Relaxed structures: RbZnF3

Biaxial strain was applied to RbZnF3 in the (110) plane. Positive strain is tensile. Indices refer to the conventional cell of the ordered crystal (Pm-3m). The atoms and the rest of the lattice relaxed, so that the only stress is the imposed one.

RbZnF3 (Pm-3m), -1% biaxial strain in the (110) plane, relaxed in PBEsol (Quantum ESPRESSO):
{"group": "Cmmm", "cell": {"a": 5.746, "b": 5.852, "c": 4.063}, "sites": [["F", "2b", 0, 0.5, 0], ["F", "4f", 0.25, 0.25, 0.5], ["Rb", "2a", 0, 0, 0], ["Zn", "2c", 0, 0.5, 0.5]]}

RbZnF3 (Pm-3m), +1% biaxial strain in the (110) plane, relaxed in PBEsol (Quantum ESPRESSO):
{"group": "Cmmm", "cell": {"a": 5.755, "b": 5.862, "c": 4.145}, "sites": [["F", "2b", 0, 0.5, 0], ["F", "4f", 0.25, 0.25, 0.5], ["Rb", "2a", 0, 0, 0], ["Zn", "2c", 0, 0.5, 0.5]]}

RbZnF3 (Pm-3m), +2% biaxial strain in the (110) plane, relaxed in PBEsol (Quantum ESPRESSO):
{"group": "Cmmm", "cell": {"a": 5.711, "b": 5.92, "c": 4.186}, "sites": [["F", "2b", 0, 0.5, 0], ["F", "4f", 0.25, 0.25, 0.5], ["Rb", "2a", 0, 0, 0], ["Zn", "2c", 0, 0.5, 0.5]]}

RbZnF3 (Pm-3m), +2% biaxial strain in the (110) plane, other dimensions held, relaxed in PBEsol (Quantum ESPRESSO):
{"group": "Cmmm", "cell": {"a": 5.804, "b": 5.92, "c": 4.186}, "sites": [["F", "2b", 0, 0.5, 0], ["F", "4f", 0.25, 0.25, 0.5], ["Rb", "2a", 0, 0, 0], ["Zn", "2c", 0, 0.5, 0.5]]}
